Relaxed crystal structures

CrVF8 (C2/m), relaxed in r2SCAN+U+rVV10:
{"group": "C2/m", "cell": {"a": 5.286, "b": 8.393, "c": 5.267, "beta": 90.14}, "sites": [["Cr", "2a", 0, 0, 0], ["V", "2d", 0, 0.5, 0.5], ["F", "4g", 0, 0.2067, 0], ["F", "4h", 0, 0.2942, 0.5], ["F", "4i", 0.194, 0, 0.2976], ["F", "4i", 0.3001, 0, 0.8023]]}

CrVF8 (C2/m), relaxed in r2SCAN+U+rVV10:
{"group": "C2/m", "cell": {"a": 7.326, "b": 7.111, "c": 10.958, "beta": 102.44}, "sites": [["Cr", "4e", 0.25, 0.25, 0], ["V", "4i", 0.3283, 0, 0.3047], ["F", "4g", 0, 0.1847, 0], ["F", "4i", 0.2971, 0, 0.9514], ["F", "8j", 0.3248, 0.183, 0.1717], ["F", "8j", 0.3319, 0.1806, 0.4072], ["F", "4i", 0.5676, 0, 0.313], ["F", "4i", 0.0872, 0, 0.2509]]}

CrVF8 (Cmcm), relaxed in r2SCAN+U+rVV10:
{"group": "Cmcm", "cell": {"a": 7.276, "b": 11.977, "c": 5.888}, "sites": [["Cr", "4a", 0, 0, 0], ["V", "4c", 0, 0.2803, 0.25], ["F", "8g", 0.1696, 0.9921, 0.25], ["F", "8f", 0, 0.1576, 0.0268], ["F", "8f", 0, 0.3732, 0.0315], ["F", "8g", 0.234, 0.2548, 0.25]]}

CrVF8 (P21/c), relaxed in r2SCAN+U+rVV10:
{"group": "P2_1/c", "cell": {"a": 5.1, "b": 5, "c": 20.333, "beta": 88.6}, "sites": [["Cr", "2a", 0, 0, 0], ["Cr", "2d", 0.5, 0.5, 0], ["V", "4e", 0.7598, 0.7412, 0.1601], ["F", "4e", 0.8138, 0.6851, 0.9751], ["F", "4e", 0.6826, 0.1808, 0.0175], ["F", "4e", 0.9895, 0.8777, 0.0889], ["F", "4e", 0.544, 0.6095, 0.0888], ["F", "4e", 0.9697, 0.877, 0.2149], ["F", "4e", 0.5417, 0.6023, 0.2151], ["F", "4e", 0.9385, 0.4506, 0.1468], ["F", "4e", 0.5805, 1.0312, 0.1483]]}

CrVF8 (P-1), relaxed in r2SCAN+U+rVV10:
{"group": "P-1", "cell": {"a": 5.104, "b": 5.008, "c": 10.551, "alpha": 90.12, "beta": 102.48, "gamma": 91.1}, "sites": [["Cr", "1a", 0, 0, 0], ["Cr", "1e", 0.5, 0.5, 0], ["V", "2i", 0.9157, 0.747, 0.3168], ["F", "2i", 0.7891, 0.6838, 0.9486], ["F", "2i", 0.6999, 0.183, 0.0315], ["F", "2i", 0.0742, 0.8824, 0.1756], ["F", "2i", 0.6327, 0.608, 0.1757], ["F", "2i", 0.1793, 0.889, 0.4244], ["F", "2i", 0.7504, 0.6081, 0.4254], ["F", "2i", 0.0817, 0.4588, 0.2925], ["F", "2i", 0.7253, 0.0329, 0.2929]]}

CrVF8 (P2), relaxed in r2SCAN+U+rVV10:
{"group": "P2", "cell": {"a": 5.256, "b": 4.898, "c": 40.707, "beta": 91.34}, "sites": [["Cr", "2e", 0.0424, 0, 0.0438], ["Cr", "2e", 0.5417, 0.5002, 0.0437], ["Cr", "2e", 0.1216, -0.0023, 0.1316], ["Cr", "2e", 0.625, 0.4966, 0.1312], ["V", "2e", 0.9178, 0.725, 0.211], ["V", "2e", 0.7153, 0.1758, 0.3088], ["V", "2e", 0.2269, 0.1755, 0.3705], ["V", "2e", 0.7444, 0.8315, 0.4691], ["F", "1a", 0, 0.8662, 0], ["F", "1c", 0.5, 0.6357, 0], ["F", "2e", 0.347, 0.1843, 0.0318], ["F", "2e", 0.7367, 0.8163, 0.0555], ["F", "2e", 0.2368, 0.6839, 0.0555], ["F", "2e", 0.8476, 0.3164, 0.0322], ["F", "2e", 0.0884, 0.1319, 0.0877], ["F", "2e", 0.5798, 0.3649, 0.0874], ["F", "2e", 0.9291, 0.6817, 0.1189], ["F", "2e", 0.3219, 0.3104, 0.1433], ["F", "2e", 0.8161, 0.1797, 0.1419], ["F", "2e", 0.4277, 0.8127, 0.1209], ["F", "2e", 0.1306, 0.8742, 0.1762], ["F", "2e", 0.6833, 0.6242, 0.1748], ["F", "2e", 0.1313, 0.8355, 0.2402], ["F", "2e", 0.7079, 0.5702, 0.2362], ["F", "2e", 0.0824, 0.4295, 0.2018], ["F", "2e", 0.752, 0.0307, 0.2085], ["F", "2e", 0.4694, 0.2928, 0.2849], ["F", "2e", 0.9546, 0.2942, 0.2851], ["F", "2e", 0.7165, 0.8482, 0.2929], ["F", "2e", 0.7213, 0.4427, 0.3366], ["F", "2e", 0.4728, 0.019, 0.3395], ["F", "2e", 0.9717, 0.0197, 0.3399], ["F", "2e", 0.2227, 0.4417, 0.3426], ["F", "2e", 0.2316, 0.8477, 0.3862], ["F", "2e", 0.991, 0.2948, 0.3945], ["F", "2e", 0.4742, 0.294, 0.3942], ["F", "2e", 0.4985, 0.7125, 0.4453], ["F", "2e", 0.982, 0.7131, 0.4453], ["F", "2e", 0.7413, 0.1593, 0.4534], ["F", "2e", 0.7496, 0.565, 0.497], ["F", "1b", 0, 0.9877, 0.5], ["F", "1d", 0.5, 0.9875, 0.5]]}

CrVF8 (P21), relaxed in r2SCAN+U+rVV10:
{"group": "P2_1", "cell": {"a": 5.062, "b": 5.012, "c": 10.404, "beta": 102.79}, "sites": [["Cr", "2a", 0.747, 0, 0.0006], ["V", "2a", 0.6758, 0.7345, 0.3197], ["F", "2a", 0.5474, 0.6802, 0.9543], ["F", "2a", 0.9567, 0.3159, 0.0429], ["F", "2a", 0.8391, 0.8787, 0.1789], ["F", "2a", 0.3754, 0.6209, 0.1766], ["F", "2a", 0.9487, 0.855, 0.4311], ["F", "2a", 0.5122, 0.5904, 0.4284], ["F", "2a", 0.8319, 0.444, 0.2849], ["F", "2a", 0.4927, 0.029, 0.3035]]}

VF5 (P21), no spin, relaxed in r2SCAN+U+rVV10:
{"group": "P2_1", "cell": {"a": 5.092, "b": 5.149, "c": 6.244, "beta": 93.8}, "sites": [["V", "2a", 0.1763, 0, 0.1876], ["F", "2a", 0.0487, 0.3019, 0.0364], ["F", "2a", 0.1209, 0.5141, 0.6921], ["F", "2a", 0.2612, 0.7057, 0.2961], ["F", "2a", 0.3553, 0.184, 0.3684], ["F", "2a", 0.3988, 0.9846, 0.9903]]}

CrVF8 (P1), relaxed in r2SCAN+U+rVV10:
{"group": "P1", "cell": {"a": 5.178, "b": 4.96, "c": 39.861, "alpha": 87.89, "beta": 87.94, "gamma": 90.01}, "sites": [["Cr", "1a", 0.023, 0.985, 0.0443], ["Cr", "1a", 0.9781, 0.0114, 0.9547], ["Cr", "1a", 0.5224, 0.4852, 0.0444], ["Cr", "1a", 0.4787, 0.5116, 0.9548], ["Cr", "1a", 0.0626, 0.9545, 0.1339], ["Cr", "1a", 0.9386, 0.0356, 0.8649], ["Cr", "1a", 0.5656, 0.4534, 0.1342], ["Cr", "1a", 0.4353, 0.5346, 0.8652], ["V", "1a", 0.8245, 0.665, 0.2155], ["V", "1a", 0.1781, 0.789, 0.7836], ["V", "1a", 0.6948, 0.4841, 0.3713], ["V", "1a", 0.2124, 0.1805, 0.3117], ["V", "1a", 0.6508, 0.3694, 0.5295], ["V", "1a", 0.1671, 0.0633, 0.4702], ["V", "1a", 0.6079, 0.2514, 0.6879], ["V", "1a", 0.1232, 0.948, 0.6283], ["F", "1a", 0.0005, 0.8673, -0.0005], ["F", "1a", 0.5006, 0.6301, -0.0004], ["F", "1a", 0.3361, 0.1729, 0.0323], ["F", "1a", 0.6651, 0.1921, 0.9668], ["F", "1a", 0.8362, 0.3049, 0.0326], ["F", "1a", 0.1647, 0.3243, 0.9665], ["F", "1a", 0.7091, 0.7979, 0.0563], ["F", "1a", 0.292, 0.8312, 0.9428], ["F", "1a", 0.2091, 0.6655, 0.0562], ["F", "1a", 0.7919, 0.6988, 0.9428], ["F", "1a", 0.0494, 0.1009, 0.0891], ["F", "1a", 0.9522, 0.1537, 0.9098], ["F", "1a", 0.5404, 0.3408, 0.0892], ["F", "1a", 0.4601, 0.3933, 0.91], ["F", "1a", 0.8772, 0.6423, 0.1214], ["F", "1a", 0.1231, 0.716, 0.8776], ["F", "1a", 0.2535, 0.2637, 0.1462], ["F", "1a", 0.747, 0.3521, 0.853], ["F", "1a", 0.7496, 0.1331, 0.1446], ["F", "1a", 0.2515, 0.2211, 0.8543], ["F", "1a", 0.3773, 0.7729, 0.1235], ["F", "1a", 0.6245, 0.8476, 0.8757], ["F", "1a", 0.0535, 0.8138, 0.179], ["F", "1a", 0.9481, 0.926, 0.8194], ["F", "1a", 0.603, 0.5576, 0.1795], ["F", "1a", 0.3985, 0.6717, 0.8204], ["F", "1a", 0.0416, 0.7871, 0.2422], ["F", "1a", 0.9728, 0.9141, 0.7545], ["F", "1a", 0.6177, 0.5161, 0.2448], ["F", "1a", 0.3968, 0.6449, 0.757], ["F", "1a", 0.9922, 0.3702, 0.2075], ["F", "1a", 0.0062, 0.494, 0.7927], ["F", "1a", 0.649, 0.9609, 0.2114], ["F", "1a", 0.3492, 0.0875, 0.7865], ["F", "1a", -0.0012, 0.3645, 0.348], ["F", "1a", 0.5027, 0.2841, 0.3363], ["F", "1a", 0.6943, 0.1641, 0.3904], ["F", "1a", 0.2273, 0.508, 0.2952], ["F", "1a", 0.3991, 0.565, 0.3883], ["F", "1a", 0.9262, 0.1141, 0.2936], ["F", "1a", 0.8739, 0.6408, 0.3995], ["F", "1a", 0.4069, 0.0333, 0.2827], ["F", "1a", 0.6913, 0.7355, 0.3401], ["F", "1a", 0.1867, 0.9171, 0.3412], ["F", "1a", 0.9564, 0.2551, 0.5056], ["F", "1a", 0.4596, 0.1772, 0.494], ["F", "1a", 0.654, 0.0468, 0.5478], ["F", "1a", 0.1806, 0.386, 0.4519], ["F", "1a", 0.3556, 0.4464, 0.5468], ["F", "1a", 0.8815, -0.0135, 0.4528], ["F", "1a", 0.8302, 0.5222, 0.5579], ["F", "1a", 0.3622, 0.9108, 0.4416], ["F", "1a", 0.6483, 0.6263, 0.499], ["F", "1a", 0.1478, 0.8061, 0.5006], ["F", "1a", 0.9119, 0.1483, 0.6633], ["F", "1a", 0.4146, 0.0684, 0.6515], ["F", "1a", 0.6133, 0.9234, 0.7043], ["F", "1a", 0.1323, 0.2678, 0.6092], ["F", "1a", 0.3112, 0.3169, 0.7059], ["F", "1a", 0.8367, 0.8663, 0.6114], ["F", "1a", 0.7858, 0.3976, 0.7171], ["F", "1a", 0.3176, 0.7912, 0.6001], ["F", "1a", 0.599, 0.5153, 0.6585], ["F", "1a", 0.1031, 0.6971, 0.6596]]}

CrVF8 (P21/c), relaxed in r2SCAN+U:
{"group": "P2_1/c", "cell": {"a": 5.18, "b": 5.055, "c": 20.671, "beta": 88.82}, "sites": [["Cr", "2a", 0, 0, 0], ["Cr", "2d", 0.5, 0.5, 0], ["V", "4e", 0.7574, 0.7424, 0.1579], ["F", "4e", 0.8055, 0.693, 0.9759], ["F", "4e", 0.6905, 0.1882, 0.0152], ["F", "4e", 0.9812, 0.8809, 0.0878], ["F", "4e", 0.5458, 0.6057, 0.0877], ["F", "4e", 0.9621, 0.8797, 0.2119], ["F", "4e", 0.5454, 0.6042, 0.2122], ["F", "4e", 0.9369, 0.4572, 0.1452], ["F", "4e", 0.5777, 0.0268, 0.1458]]}

CrVF8 (P-1), relaxed in r2SCAN+U+rVV10:
{"group": "P-1", "cell": {"a": 5.169, "b": 9.696, "c": 11.554, "alpha": 114.99, "beta": 102.65, "gamma": 89.91}, "sites": [["Cr", "1a", 0, 0, 0], ["Cr", "1c", 0, 0.5, 0], ["Cr", "2i", 0.4917, 0.2488, 0.9952], ["V", "2i", 0.0654, 0.9644, 0.6804], ["V", "2i", 0.4429, 0.5374, 0.3161], ["F", "2i", 0.0549, 0.8594, 0.2891], ["F", "2i", 0.0947, 0.0228, 0.1769], ["F", "2i", 0.1338, 0.5103, 0.1722], ["F", "2i", 0.2196, 0.1407, 0.4288], ["F", "2i", 0.209, 0.1843, 0.0468], ["F", "2i", 0.2187, 0.6834, 0.0507], ["F", "2i", 0.275, 0.6501, 0.4277], ["F", "2i", 0.2118, 0.8111, 0.6974], ["F", "2i", 0.301, 0.3677, 0.3026], ["F", "2i", 0.2364, 0.9674, 0.5708], ["F", "2i", 0.2785, 0.3822, 0.9432], ["F", "2i", 0.2918, 0.8863, 0.9577], ["F", "2i", 0.2683, 0.4589, 0.5774], ["F", "2i", 0.3724, 0.0858, 0.8227], ["F", "2i", 0.4014, 0.5928, 0.8293], ["F", "2i", 0.4441, 0.3154, 0.7139]]}

CrVF8 (P-1), relaxed in r2SCAN+U:
{"group": "P-1", "cell": {"a": 5.214, "b": 9.889, "c": 11.736, "alpha": 115.13, "beta": 100.99, "gamma": 89.95}, "sites": [["Cr", "1a", 0, 0, 0], ["Cr", "1c", 0, 0.5, 0], ["Cr", "2i", 0.4902, 0.2488, 0.9951], ["V", "2i", 0.0897, 0.967, 0.6853], ["V", "2i", 0.4152, 0.5342, 0.3101], ["F", "2i", 0.0454, 0.8639, 0.2845], ["F", "2i", 0.0728, 0.0262, 0.1745], ["F", "2i", 0.121, 0.5133, 0.1696], ["F", "2i", 0.1804, 0.1428, 0.4214], ["F", "2i", 0.2096, 0.1788, 0.0437], ["F", "2i", 0.2207, 0.677, 0.0459], ["F", "2i", 0.2452, 0.6491, 0.419], ["F", "2i", 0.2505, 0.8218, 0.7034], ["F", "2i", 0.2639, 0.37, 0.2952], ["F", "2i", 0.2558, 0.9746, 0.576], ["F", "2i", 0.2765, 0.3796, 0.9463], ["F", "2i", 0.2918, 0.8852, 0.9631], ["F", "2i", 0.3109, 0.4657, 0.5841], ["F", "2i", 0.3829, 0.0926, 0.824], ["F", "2i", 0.422, 0.5976, 0.8317], ["F", "2i", 0.4583, 0.3243, 0.7192]]}
